Relaxed structures from a DFT study of NH2 on Se's site in free-standing monolayer 2H-MoSe2

They can include metastable forms and reference structures, such as a clean host or a free molecule. Learned potentials proposed many of the starting structures, and made any amorphous part.

A slab (H2Mo36NSe71, charge +2, net moment 1 μB), relaxed in r2SCAN+rVV10:
110
Lattice="19.822 0 0 -9.911 17.1663 0 0 0 19" pbc="T T F"
Se 0.001 1.87 7.572
Se 3.306 1.913 7.746
Se 16.518 1.913 7.746
Se -1.698 4.79 7.73
Se 1.7 4.79 7.73
Se -8.254 16.194 7.748
Se 8.256 16.194 7.747
Se 6.608 1.913 7.808
Se 9.912 1.908 7.821
Se 13.217 1.913 7.808
Se 4.973 4.77 7.796
Se 8.263 4.771 7.819
Se 11.561 4.77 7.819
Se 14.851 4.77 7.797
Se -3.312 7.636 7.802
Se 0.001 7.636 7.776
Se 3.315 7.636 7.802
Se 6.617 7.631 7.822
Se 9.912 7.626 7.826
Se 13.208 7.632 7.822
Se -4.96 10.488 7.816
Se -1.655 10.49 7.812
Se 1.658 10.49 7.812
Se 4.962 10.488 7.816
Se 8.259 10.488 7.82
Se 11.565 10.488 7.82
Se -6.61 13.346 7.802
Se -3.301 13.349 7.812
Se 0.001 13.348 7.813
Se 3.303 13.35 7.812
Se 6.613 13.346 7.803
Se 9.912 13.338 7.797
Se -4.95 16.205 7.787
Se -1.651 16.215 7.811
Se 1.654 16.214 7.811
Se 4.952 16.206 7.788
H 0.001 3.839 9.264
Mo 3.285 0.014 9.415
Mo 16.54 0.014 9.415
Mo 0.001 0.062 9.351
Mo -1.578 2.809 9.355
Mo 1.58 2.808 9.355
Mo 4.923 2.86 9.447
Mo 14.902 2.859 9.447
Mo 0.002 5.713 9.41
Mo 3.31 5.712 9.445
Mo 16.514 5.713 9.445
Mo -8.269 14.321 9.446
Mo 8.271 14.322 9.446
Mo 6.595 0.002 9.461
Mo 13.228 0.003 9.461
Mo 8.255 2.865 9.477
Mo 11.57 2.865 9.477
Mo 6.605 5.718 9.476
Mo 9.912 5.717 9.485
Mo 13.218 5.719 9.476
Mo -4.953 8.578 9.476
Mo -1.645 8.566 9.459
Mo 1.647 8.566 9.459
Mo 4.956 8.578 9.476
Mo 8.264 8.585 9.485
Mo 11.56 8.585 9.485
Mo -3.31 11.442 9.473
Mo 0.002 11.437 9.471
Mo 3.312 11.442 9.473
Mo 9.912 11.444 9.475
Mo -6.608 11.451 9.476
Mo 6.61 11.45 9.476
Mo -4.965 14.306 9.46
Mo -1.65 14.308 9.471
Mo 1.652 14.308 9.472
Mo 4.968 14.306 9.461
Mo 0.002 17.162 9.474
N 0 1.861 10.411
Se 3.21 1.91 11.073
Se 6.577 1.91 11.118
Se 9.912 1.904 11.133
Se 13.248 1.911 11.119
Se 16.615 1.91 11.074
Se -1.64 4.709 11.079
Se 1.642 4.709 11.08
Se 4.94 4.754 11.119
Se 8.253 4.765 11.142
Se 11.571 4.765 11.142
Se 14.884 4.755 11.119
Se -3.293 7.61 11.121
Se 0.001 7.59 11.108
Se 3.295 7.609 11.12
Se 6.606 7.626 11.139
Se 9.912 7.626 11.146
Se 13.218 7.627 11.139
Se -4.957 10.489 11.136
Se -1.652 10.477 11.124
Se 1.655 10.476 11.124
Se 4.959 10.489 11.136
Se 8.259 10.5 11.14
Se 11.565 10.499 11.14
Se 0.001 13.347 11.13
Se -6.624 13.375 11.122
Se -3.31 13.358 11.126
Se 3.312 13.358 11.126
Se 6.627 13.375 11.122
Se 9.912 13.372 11.117
Se -4.989 16.227 11.103
Se -1.664 16.218 11.128
Se 1.666 16.218 11.129
Se 4.991 16.228 11.103
Se -8.304 16.278 11.067
Se 8.307 16.279 11.067
H -0.001 1.87 11.428

A slab (H2Mo36NSe71, charge +1), relaxed in r2SCAN+rVV10:
110
Lattice="19.822 0 0 -9.911 17.1663 0 0 0 19" pbc="T T F"
Se 0.001 1.87 7.573
Se 16.516 1.912 7.749
Se -1.697 4.79 7.73
Se 1.699 4.789 7.731
Se 8.257 16.192 7.749
Se 3.308 1.911 7.75
Se 6.606 1.911 7.807
Se 9.912 1.911 7.819
Se 13.218 1.911 7.806
Se 4.973 4.772 7.797
Se 8.264 4.77 7.819
Se 11.559 4.77 7.818
Se 14.85 4.772 7.796
Se -3.315 7.635 7.801
Se 0.001 7.638 7.779
Se 3.316 7.635 7.802
Se 6.614 7.631 7.819
Se 9.912 7.629 7.824
Se 13.209 7.631 7.818
Se -4.961 10.49 7.815
Se -1.654 10.49 7.81
Se 1.656 10.489 7.81
Se 4.962 10.49 7.815
Se 8.262 10.487 7.818
Se 11.562 10.487 7.818
Se -6.61 13.346 7.804
Se -3.304 13.348 7.811
Se 3.306 13.348 7.81
Se 6.611 13.345 7.803
Se 9.912 13.34 7.797
Se 0.001 13.351 7.812
Se -8.255 16.192 7.75
Se -4.949 16.207 7.787
Se -1.65 16.214 7.811
Se 1.652 16.214 7.811
Se 4.951 16.207 7.786
H 0.001 3.838 9.263
Mo 3.285 0.009 9.415
Mo 16.539 0.009 9.414
Mo 0.001 0.064 9.352
Mo -1.579 2.809 9.355
Mo 1.58 2.809 9.356
Mo 4.926 2.863 9.447
Mo 14.898 2.863 9.445
Mo 0.001 5.712 9.41
Mo 3.307 5.71 9.444
Mo 16.516 5.711 9.443
Mo 8.271 14.32 9.445
Mo 11.553 14.319 9.445
Mo 6.596 0.002 9.46
Mo 9.912 0.001 9.471
Mo 13.228 0.002 9.459
Mo 8.252 2.863 9.474
Mo 11.572 2.863 9.473
Mo 6.607 5.719 9.473
Mo 9.912 5.721 9.481
Mo 13.216 5.72 9.472
Mo -4.956 8.58 9.472
Mo -1.65 8.567 9.456
Mo 1.651 8.567 9.456
Mo 4.957 8.58 9.473
Mo 8.261 8.583 9.481
Mo 11.563 8.583 9.481
Mo -6.611 11.448 9.473
Mo -3.306 11.44 9.47
Mo 0.001 11.438 9.467
Mo 3.308 11.44 9.47
Mo 6.613 11.448 9.473
Mo 9.912 11.448 9.472
Mo -4.965 14.31 9.459
Mo -1.654 14.305 9.469
Mo 1.656 14.305 9.468
Mo 4.966 14.31 9.458
N 0 1.864 10.41
Se 3.213 1.909 11.07
Se 6.577 1.909 11.116
Se 9.912 1.907 11.129
Se 13.248 1.909 11.115
Se 16.611 1.909 11.069
Se -1.64 4.709 11.078
Se 1.641 4.709 11.079
Se 4.942 4.757 11.116
Se 8.255 4.765 11.136
Se 11.569 4.765 11.135
Se 14.881 4.757 11.114
Se -3.296 7.61 11.116
Se 0.001 7.594 11.102
Se 3.298 7.61 11.117
Se 6.605 7.626 11.135
Se 9.912 7.63 11.14
Se 13.219 7.626 11.134
Se -4.957 10.491 11.13
Se -1.651 10.477 11.12
Se 1.652 10.477 11.12
Se 4.959 10.491 11.13
Se 8.261 10.497 11.135
Se 11.562 10.497 11.135
Se 0.001 13.349 11.125
Se -6.622 13.372 11.117
Se -3.312 13.355 11.122
Se 3.314 13.356 11.122
Se 6.624 13.372 11.117
Se 9.912 13.372 11.115
Se -4.987 16.228 11.102
Se -1.661 16.216 11.123
Se 1.663 16.216 11.123
Se 4.989 16.229 11.1
Se -8.305 16.276 11.066
Se 8.307 16.277 11.065
H -0.002 1.874 11.427

A slab (H2Mo36NSe71, charge +1), relaxed in r2SCAN+rVV10:
110
Lattice="19.822 0 0 -9.911 17.1663 0 0 0 19" pbc="T T F"
Se 0.001 1.906 7.576
Se 16.519 1.925 7.649
Se -1.667 4.76 7.648
Se 3.301 1.917 7.658
Se 6.606 1.912 7.674
Se 9.912 1.911 7.677
Se 13.217 1.914 7.674
Se 1.66 4.751 7.657
Se 4.958 4.771 7.675
Se 8.259 4.772 7.681
Se 11.56 4.772 7.68
Se 14.861 4.771 7.673
Se -3.308 7.624 7.674
Se 0.002 7.624 7.665
Se 3.308 7.62 7.678
Se 6.609 7.63 7.683
Se 9.909 7.631 7.683
Se 13.21 7.63 7.68
Se -4.959 10.488 7.677
Se -1.652 10.486 7.673
Se 1.657 10.486 7.675
Se 4.961 10.487 7.682
Se 8.26 10.489 7.682
Se 11.56 10.489 7.68
Se -6.612 13.35 7.673
Se -3.304 13.349 7.673
Se 0.004 13.35 7.674
Se 3.311 13.35 7.675
Se 9.91 13.348 7.675
Se 6.617 13.352 7.678
Se -8.268 16.21 7.658
Se -4.954 16.212 7.664
Se -1.65 16.214 7.673
Se 1.656 16.215 7.674
Se 4.962 16.214 7.665
Se 8.278 16.214 7.656
Mo 3.294 0.006 9.311
Mo 6.603 0.003 9.328
Mo 9.914 0.002 9.332
Mo 13.225 0.005 9.328
Mo 16.541 0.015 9.307
Mo 0.002 0.05 9.295
Mo -1.612 2.839 9.266
Mo 1.608 2.834 9.295
Mo 4.947 2.865 9.329
Mo 8.257 2.863 9.335
Mo 11.566 2.864 9.335
Mo 14.877 2.866 9.33
Mo -0.002 5.696 9.306
Mo 3.295 5.704 9.333
Mo 6.605 5.722 9.34
Mo 9.91 5.723 9.34
Mo 13.215 5.722 9.338
Mo 16.519 5.711 9.33
Mo -1.651 8.572 9.327
Mo 1.653 8.571 9.33
Mo 4.955 8.577 9.34
Mo 8.259 8.583 9.343
Mo 11.561 8.583 9.34
Mo 14.865 8.579 9.335
Mo -3.304 11.441 9.331
Mo 0.002 11.439 9.33
Mo 3.308 11.442 9.335
Mo 6.612 11.447 9.34
Mo 9.91 11.446 9.339
Mo 13.212 11.445 9.335
Mo -4.96 14.308 9.327
Mo -1.651 14.305 9.33
Mo 1.658 14.306 9.331
Mo 4.966 14.31 9.33
Mo 8.27 14.321 9.333
Mo 11.556 14.311 9.329
N 0.151 1.818 10.558
Se 3.275 1.908 10.969
Se 6.6 1.907 10.988
Se 9.912 1.907 10.991
Se 13.223 1.908 10.988
Se 16.556 1.908 10.96
H -0.669 2.285 11.024
Se -1.634 4.736 10.959
Se 1.627 4.72 10.973
Se 4.95 4.764 10.993
Se 8.257 4.767 10.997
Se 11.563 4.768 10.997
Se 14.868 4.768 10.993
Se -3.3 7.622 10.987
Se 0 7.604 10.977
Se 3.298 7.615 10.991
Se 6.606 7.628 11
Se 9.911 7.63 11
Se 13.215 7.63 10.997
Se -4.955 10.49 10.991
Se -1.65 10.483 10.986
Se 1.653 10.482 10.988
Se 4.957 10.49 10.995
Se 8.26 10.493 11
Se 11.563 10.493 10.997
Se -6.611 13.358 10.987
Se -3.306 13.353 10.986
Se 0.003 13.35 10.986
Se 3.311 13.355 10.988
Se 6.617 13.364 10.991
Se 9.912 13.358 10.993
Se -8.274 16.236 10.968
Se -4.967 16.219 10.979
Se -1.654 16.214 10.986
Se 1.66 16.215 10.986
Se 4.978 16.225 10.977
Se 8.289 16.257 10.973
H 0.625 1.552 11.424

A slab (H2Mo36NSe71, net moment 1 μB), relaxed in r2SCAN+rVV10:
110
Lattice="19.822 0 0 -9.911 17.1663 0 0 0 19" pbc="T T F"
Se 16.451 1.879 7.498
Se -1.661 4.841 7.498
Se -0.011 1.914 7.577
Se 3.298 1.909 7.62
Se 6.604 1.907 7.611
Se 9.901 1.905 7.601
Se 13.187 1.9 7.577
Se 1.663 4.725 7.622
Se 4.95 4.767 7.625
Se 8.249 4.771 7.614
Se 11.547 4.772 7.593
Se 14.85 4.778 7.567
Se 0.014 7.63 7.602
Se 3.306 7.612 7.63
Se 6.602 7.63 7.627
Se 9.901 7.635 7.613
Se 13.204 7.642 7.593
Se -3.311 7.657 7.577
Se -4.959 10.501 7.601
Se -1.645 10.494 7.602
Se 1.662 10.486 7.619
Se 4.961 10.487 7.631
Se 8.256 10.495 7.627
Se 11.555 10.498 7.614
Se 0.007 13.348 7.611
Se 3.312 13.345 7.619
Se -6.609 13.355 7.611
Se -3.3 13.351 7.606
Se 6.623 13.358 7.63
Se 9.91 13.357 7.625
Se -8.263 16.216 7.62
Se -4.95 16.209 7.606
Se -1.65 16.209 7.606
Se 1.652 16.205 7.602
Se 4.962 16.2 7.602
Se 8.302 16.224 7.622
Mo 18.082 2.912 9.068
Mo 13.217 0.004 9.249
Mo 16.535 0.012 9.239
Mo 11.558 2.861 9.249
Mo 14.855 2.855 9.209
Mo -3.304 5.735 9.209
Mo -0.002 5.702 9.239
Mo 13.208 5.726 9.238
Mo -4.958 8.587 9.249
Mo -1.654 8.579 9.249
Mo 0.033 0.047 9.286
Mo 1.627 2.808 9.286
Mo 4.96 2.859 9.276
Mo 8.258 2.859 9.266
Mo 3.292 5.698 9.287
Mo 6.603 5.72 9.281
Mo 9.907 5.723 9.264
Mo 1.652 8.577 9.274
Mo 4.953 8.576 9.287
Mo 8.257 8.584 9.281
Mo 11.56 8.586 9.264
Mo -6.607 11.446 9.267
Mo -3.301 11.443 9.261
Mo 0.003 11.44 9.268
Mo 3.306 11.443 9.281
Mo 6.612 11.449 9.287
Mo 9.911 11.449 9.281
Mo -8.255 14.303 9.276
Mo -4.951 14.304 9.266
Mo -1.648 14.303 9.265
Mo 1.657 14.304 9.268
Mo 4.961 14.308 9.274
Mo 8.274 14.327 9.287
Mo -6.597 17.161 9.266
Mo -3.3 17.163 9.266
Mo 0.003 17.165 9.261
N 0.322 1.722 10.652
Se 16.558 1.935 10.848
Se -1.656 4.72 10.848
Se 3.319 1.898 10.929
Se 6.616 1.901 10.927
Se 9.918 1.907 10.916
Se 13.227 1.917 10.896
Se 1.611 4.722 10.926
Se 4.954 4.761 10.94
Se 8.264 4.764 10.928
Se 11.571 4.768 10.908
Se 14.874 4.764 10.868
Se -3.306 7.614 10.896
Se -0.012 7.606 10.907
Se 3.293 7.614 10.938
Se 6.608 7.626 10.941
Se 9.916 7.626 10.927
Se 13.219 7.623 10.908
Se -4.952 10.484 10.916
Se -1.653 10.479 10.916
Se 1.648 10.485 10.932
Se 4.956 10.49 10.941
Se 8.262 10.492 10.941
Se 11.569 10.488 10.928
Se -6.598 13.347 10.927
Se -3.298 13.346 10.921
Se 0.003 13.35 10.924
Se 3.307 13.358 10.932
Se 6.615 13.368 10.938
Se 9.917 13.357 10.94
Se -8.243 16.204 10.929
Se -4.947 16.208 10.925
Se -1.645 16.21 10.921
Se 1.661 16.219 10.916
Se 4.97 16.234 10.907
Se 8.279 16.271 10.926
H -0.511 2.202 10.993
H 0.809 1.441 11.502

A slab (H2Mo36NSe71, net moment 1 μB), relaxed in r2SCAN+rVV10:
110
Lattice="19.822 0 0 -9.911 17.1663 0 0 0 19" pbc="T T F"
Se 0.001 1.818 7.566
Se 3.302 1.901 7.747
Se 16.521 1.901 7.746
Se 0 7.713 7.742
Se -8.247 16.164 7.748
Se 8.248 16.164 7.747
Se 6.599 1.91 7.813
Se 9.911 1.911 7.824
Se 13.223 1.91 7.812
Se -1.655 4.775 7.754
Se 1.655 4.775 7.755
Se 4.948 4.765 7.805
Se 8.257 4.764 7.825
Se 11.565 4.764 7.825
Se 14.875 4.766 7.805
Se -3.297 7.634 7.81
Se 3.298 7.633 7.811
Se 6.603 7.62 7.826
Se 9.911 7.617 7.83
Se 13.22 7.62 7.826
Se -4.954 10.484 7.821
Se -1.656 10.515 7.815
Se 1.657 10.514 7.815
Se 4.955 10.484 7.821
Se 8.258 10.472 7.824
Se 11.565 10.472 7.824
Se -6.605 13.331 7.808
Se 6.605 13.331 7.807
Se 9.911 13.321 7.8
Se -3.304 13.356 7.814
Se 0 13.365 7.816
Se 3.304 13.356 7.814
Se -4.949 16.204 7.79
Se -1.651 16.219 7.816
Se 1.651 16.219 7.816
Se 4.949 16.204 7.789
Mo 0 0.016 9.347
H -0.001 3.76 9.276
Mo -1.556 2.748 9.356
Mo 1.556 2.748 9.356
Mo 14.91 2.85 9.449
Mo -3.286 5.71 9.448
Mo 3.286 5.71 9.448
Mo 0 5.868 9.418
Mo 8.267 14.299 9.446
Mo 11.555 14.298 9.447
Mo -6.628 17.164 9.416
Mo 6.629 17.164 9.415
Mo 6.594 0.001 9.464
Mo 9.911 0.005 9.477
Mo 13.228 0.001 9.463
Mo 4.913 2.85 9.45
Mo 8.249 2.858 9.479
Mo 11.574 2.858 9.479
Mo 6.596 5.709 9.477
Mo 9.911 5.712 9.486
Mo 13.227 5.709 9.477
Mo -4.945 8.575 9.477
Mo -1.638 8.598 9.461
Mo 1.639 8.598 9.461
Mo 4.946 8.575 9.477
Mo 8.257 8.57 9.485
Mo 11.566 8.57 9.485
Mo 6.609 11.436 9.477
Mo 9.911 11.431 9.475
Mo 13.214 11.436 9.477
Mo -3.308 11.454 9.475
Mo 0 11.461 9.473
Mo 3.309 11.454 9.475
Mo -4.964 14.308 9.462
Mo -1.655 14.314 9.474
Mo 1.656 14.314 9.473
Mo 4.965 14.307 9.462
N 0 1.797 10.419
Se 3.202 1.897 11.077
Se 6.569 1.907 11.119
Se 9.912 1.908 11.134
Se 13.254 1.907 11.118
Se 16.621 1.897 11.077
Se -1.601 4.695 11.061
Se 1.601 4.695 11.061
Se 4.917 4.75 11.115
Se 8.248 4.759 11.139
Se 11.575 4.759 11.139
Se 14.905 4.75 11.115
Se -3.28 7.608 11.116
Se 3.28 7.608 11.117
Se 6.594 7.615 11.136
Se 9.911 7.618 11.143
Se 13.229 7.615 11.136
Se -4.952 10.486 11.134
Se -1.653 10.501 11.126
Se 1.654 10.501 11.126
Se 4.952 10.486 11.134
Se 8.258 10.483 11.137
Se 11.564 10.483 11.137
Se -6.619 13.36 11.119
Se -3.314 13.364 11.128
Se 0 13.364 11.132
Se 3.314 13.364 11.128
Se 6.62 13.36 11.119
Se 9.911 13.355 11.116
Se -4.99 16.226 11.104
Se -1.663 16.222 11.128
Se 1.664 16.222 11.128
Se 4.991 16.226 11.103
Se -8.302 16.251 11.065
Se 8.302 16.252 11.065
Se 0 7.668 11.151
H 0.001 1.803 11.434

A slab (H2Mo36NSe71, net moment 1 μB), relaxed in r2SCAN+rVV10:
110
Lattice="19.822 0 0 -9.911 17.1663 0 0 0 19" pbc="T T F"
Se 0.001 1.823 7.566
Se 3.302 1.906 7.746
Se 16.521 1.906 7.746
Se 0.001 7.718 7.743
Se -8.246 16.169 7.747
Se 8.248 16.169 7.747
Se 6.6 1.915 7.813
Se 9.912 1.917 7.824
Se 13.223 1.915 7.812
Se -1.653 4.78 7.757
Se 1.656 4.78 7.757
Se 4.948 4.771 7.805
Se 8.258 4.769 7.825
Se 11.566 4.769 7.825
Se 14.876 4.771 7.805
Se -3.296 7.639 7.811
Se 3.298 7.639 7.811
Se 6.603 7.625 7.827
Se 9.912 7.622 7.83
Se 13.221 7.625 7.827
Se -4.953 10.489 7.822
Se -1.656 10.52 7.816
Se 1.657 10.52 7.816
Se 4.955 10.489 7.822
Se 8.258 10.477 7.824
Se 11.566 10.477 7.824
Se -6.604 13.336 7.808
Se 6.606 13.336 7.807
Se 9.912 13.325 7.8
Se -3.303 13.361 7.814
Se 0.001 13.37 7.817
Se 3.304 13.361 7.814
Se -4.948 16.209 7.79
Se -1.65 16.224 7.816
Se 1.651 16.224 7.815
Se 4.949 16.208 7.789
Mo 0.001 0.02 9.347
H 0 3.76 9.277
Mo 3.284 0.003 9.416
Mo 16.539 0.002 9.415
Mo -1.556 2.751 9.356
Mo 1.557 2.752 9.357
Mo 14.91 2.854 9.45
Mo -3.285 5.715 9.449
Mo 3.287 5.715 9.449
Mo 0.001 5.874 9.419
Mo 8.268 14.303 9.446
Mo 11.556 14.303 9.447
Mo 6.595 0.007 9.463
Mo 9.912 0.01 9.476
Mo 13.228 0.006 9.463
Mo 4.913 2.855 9.45
Mo 8.25 2.864 9.479
Mo 11.574 2.864 9.478
Mo 6.596 5.714 9.477
Mo 9.912 5.717 9.486
Mo 13.227 5.714 9.477
Mo -4.944 8.581 9.478
Mo -1.637 8.603 9.463
Mo 1.639 8.603 9.463
Mo 4.946 8.581 9.478
Mo 8.257 8.575 9.486
Mo 11.567 8.575 9.486
Mo -6.608 11.441 9.477
Mo 6.609 11.441 9.477
Mo 9.912 11.436 9.475
Mo -3.308 11.46 9.476
Mo 0.001 11.466 9.474
Mo 3.31 11.459 9.476
Mo -4.964 14.313 9.462
Mo -1.654 14.319 9.474
Mo 1.656 14.319 9.474
Mo 4.965 14.313 9.462
N 0 1.8 10.418
Se 3.203 1.902 11.078
Se 6.57 1.912 11.119
Se 9.912 1.914 11.134
Se 13.254 1.912 11.118
Se 16.621 1.901 11.077
Se -1.601 4.699 11.061
Se 1.602 4.699 11.061
Se 4.918 4.755 11.115
Se 8.248 4.765 11.139
Se 11.576 4.764 11.139
Se 14.906 4.755 11.115
Se -3.279 7.613 11.117
Se 3.281 7.613 11.117
Se 6.594 7.621 11.136
Se 9.912 7.623 11.144
Se 13.23 7.62 11.137
Se -4.951 10.491 11.135
Se -1.653 10.507 11.127
Se 1.655 10.507 11.127
Se 4.953 10.491 11.134
Se 8.259 10.488 11.137
Se 11.565 10.488 11.138
Se -6.619 13.365 11.12
Se -3.313 13.37 11.129
Se 0.001 13.37 11.132
Se 3.315 13.37 11.128
Se 6.62 13.365 11.119
Se 9.912 13.36 11.116
Se -4.989 16.231 11.104
Se -1.662 16.228 11.128
Se 1.664 16.228 11.128
Se 4.991 16.231 11.103
Se -8.301 16.256 11.065
Se 8.302 16.256 11.065
Se 0.001 7.673 11.153
H 0 1.805 11.434

A slab (H2Mo36NSe71, charge +1), relaxed in HSE06:
110
Lattice="19.6876 0 0 -9.8438 17.05 0 0 0 19" pbc="T T F"
Se 0 1.86 7.584
Se -1.684 4.755 7.737
Se 1.684 4.755 7.737
Se 3.287 1.897 7.753
Se 6.561 1.898 7.81
Se 9.844 1.898 7.822
Se 13.127 1.898 7.81
Se 16.402 1.897 7.753
Se 4.938 4.74 7.799
Se 8.208 4.738 7.821
Se 11.48 4.737 7.821
Se 14.75 4.74 7.799
Se -3.292 7.584 7.805
Se 0 7.59 7.781
Se 3.292 7.584 7.805
Se 6.569 7.579 7.822
Se 9.844 7.578 7.827
Se 13.12 7.579 7.822
Se -4.927 10.419 7.819
Se -1.643 10.42 7.814
Se 1.644 10.42 7.814
Se 4.928 10.419 7.819
Se 8.205 10.416 7.821
Se 11.483 10.416 7.821
Se -6.565 13.255 7.807
Se -3.282 13.258 7.814
Se 0 13.26 7.816
Se 3.282 13.258 7.814
Se 6.565 13.255 7.807
Se 9.844 13.25 7.8
Se -8.2 16.085 7.755
Se -4.915 16.097 7.79
Se -1.639 16.103 7.814
Se 1.639 16.103 7.814
Se 4.915 16.097 7.79
Se 8.201 16.085 7.755
H 0 3.814 9.255
Mo 3.264 0.009 9.412
Mo 16.424 0.009 9.412
Mo 0 0.065 9.352
Mo -1.573 2.788 9.355
Mo 1.573 2.788 9.355
Mo 4.892 2.843 9.441
Mo 14.796 2.843 9.442
Mo 0 5.681 9.408
Mo 3.285 5.672 9.439
Mo 16.403 5.672 9.44
Mo 8.214 14.223 9.441
Mo 11.474 14.223 9.441
Mo 6.552 0.002 9.455
Mo 9.844 0.001 9.467
Mo 13.136 0.002 9.455
Mo 8.196 2.843 9.469
Mo 11.492 2.843 9.469
Mo 6.562 5.68 9.468
Mo 9.844 5.683 9.477
Mo 13.126 5.68 9.468
Mo -4.922 8.522 9.469
Mo -1.637 8.51 9.453
Mo 1.638 8.51 9.453
Mo 4.922 8.522 9.468
Mo 8.204 8.525 9.477
Mo 11.484 8.525 9.477
Mo -3.285 11.363 9.467
Mo 0 11.362 9.464
Mo 3.285 11.363 9.467
Mo 6.567 11.371 9.469
Mo 9.844 11.371 9.468
Mo 13.121 11.371 9.469
Mo -4.931 14.213 9.455
Mo -1.643 14.208 9.465
Mo 1.644 14.208 9.465
Mo 4.931 14.213 9.455
N 0 1.854 10.403
Se 3.196 1.894 11.061
Se 6.532 1.896 11.104
Se 9.844 1.895 11.118
Se 13.156 1.896 11.104
Se 16.492 1.894 11.061
Se -1.629 4.679 11.066
Se 1.629 4.679 11.066
Se 4.908 4.725 11.104
Se 8.199 4.733 11.124
Se 11.489 4.733 11.125
Se 14.78 4.725 11.104
Se 0 7.546 11.094
Se -3.274 7.558 11.105
Se 3.274 7.558 11.105
Se 6.559 7.574 11.123
Se 9.844 7.578 11.129
Se 13.129 7.574 11.123
Se -4.924 10.42 11.119
Se -1.64 10.407 11.11
Se 1.641 10.407 11.11
Se 4.925 10.42 11.119
Se 8.205 10.426 11.124
Se 11.483 10.426 11.123
Se -6.578 13.282 11.106
Se -3.29 13.265 11.111
Se 0 13.26 11.115
Se 3.291 13.265 11.112
Se 6.579 13.282 11.106
Se 9.844 13.282 11.104
Se -4.952 16.118 11.091
Se -1.65 16.107 11.112
Se 1.651 16.107 11.112
Se 4.952 16.118 11.091
Se -8.247 16.164 11.055
Se 8.248 16.164 11.055
H 0 1.865 11.416

A slab (H2Mo36NSe71, net moment 1 μB), relaxed in HSE06:
110
Lattice="19.6876 0 0 -9.8438 17.05 0 0 0 19" pbc="T T F"
Se 16.337 1.862 7.504
Se -1.647 4.812 7.504
Se -0.012 1.901 7.584
Se 3.272 1.897 7.629
Se 6.557 1.895 7.616
Se 9.833 1.892 7.604
Se 13.097 1.886 7.58
Se 1.652 4.692 7.631
Se 4.916 4.735 7.629
Se 8.192 4.738 7.616
Se 11.468 4.739 7.595
Se 14.75 4.745 7.57
Se -3.288 7.607 7.58
Se 0.015 7.579 7.608
Se 3.284 7.561 7.635
Se 6.557 7.578 7.63
Se 9.834 7.584 7.615
Se 13.115 7.591 7.595
Se -4.924 10.431 7.604
Se -1.633 10.424 7.606
Se 1.651 10.415 7.623
Se 4.927 10.416 7.635
Se 8.2 10.423 7.629
Se 11.477 10.428 7.616
Se -6.565 13.266 7.615
Se -3.278 13.262 7.61
Se 0.007 13.257 7.615
Se 3.29 13.254 7.623
Se 6.578 13.267 7.634
Se 9.843 13.266 7.628
Se -8.209 16.108 7.628
Se -4.918 16.101 7.611
Se -1.639 16.1 7.61
Se 1.641 16.094 7.606
Se 4.929 16.089 7.608
Se 8.246 16.114 7.629
Mo 17.956 2.894 9.068
Mo 13.126 0.003 9.246
Mo 16.423 0.008 9.24
Mo 11.479 2.842 9.244
Mo 14.751 2.835 9.205
Mo -3.282 5.699 9.205
Mo 0.001 5.665 9.241
Mo 13.118 5.688 9.233
Mo -4.925 8.53 9.244
Mo -1.643 8.523 9.247
Mo 0.032 0.046 9.288
Mo 9.846 -0.002 9.257
Mo 1.615 2.79 9.289
Mo 4.925 2.84 9.274
Mo 8.202 2.84 9.262
Mo 3.272 5.661 9.286
Mo 6.559 5.682 9.277
Mo 9.84 5.684 9.259
Mo 1.642 8.52 9.272
Mo 4.921 8.518 9.284
Mo 8.201 8.526 9.276
Mo 11.482 8.528 9.259
Mo -6.562 11.369 9.262
Mo -3.278 11.366 9.257
Mo 0.004 11.363 9.265
Mo 3.284 11.365 9.278
Mo 6.568 11.371 9.283
Mo 9.844 11.371 9.276
Mo -8.2 14.206 9.274
Mo -4.917 14.207 9.263
Mo -1.636 14.206 9.261
Mo 1.646 14.207 9.265
Mo 4.927 14.21 9.272
Mo 8.218 14.228 9.285
Mo -6.552 17.044 9.266
Mo -3.278 17.047 9.263
N 0.315 1.71 10.648
Se 16.439 1.922 10.84
Se -1.649 4.694 10.84
Se 3.298 1.884 10.922
Se 6.572 1.889 10.916
Se 9.851 1.895 10.905
Se 13.135 1.904 10.885
Se 1.603 4.695 10.918
Se 4.922 4.729 10.931
Se 8.209 4.732 10.916
Se 11.492 4.736 10.895
Se 14.773 4.732 10.856
Se -3.285 7.565 10.885
Se -0.011 7.558 10.899
Se 3.272 7.565 10.929
Se 6.565 7.574 10.93
Se 9.85 7.575 10.914
Se 13.129 7.571 10.895
Se -4.918 10.414 10.904
Se -1.642 10.409 10.906
Se 1.637 10.415 10.923
Se 4.923 10.419 10.931
Se 8.207 10.419 10.93
Se 11.491 10.417 10.916
Se -6.553 13.256 10.916
Se -3.276 13.256 10.91
Se 0.003 13.26 10.913
Se 3.284 13.267 10.923
Se 6.57 13.276 10.928
Se 9.85 13.264 10.93
Se -8.186 16.093 10.921
Se -4.912 16.097 10.916
Se -1.633 16.101 10.91
Se 1.649 16.109 10.906
Se 4.933 16.123 10.899
Se 8.22 16.155 10.917
H -0.516 2.188 10.989
H 0.798 1.428 11.496
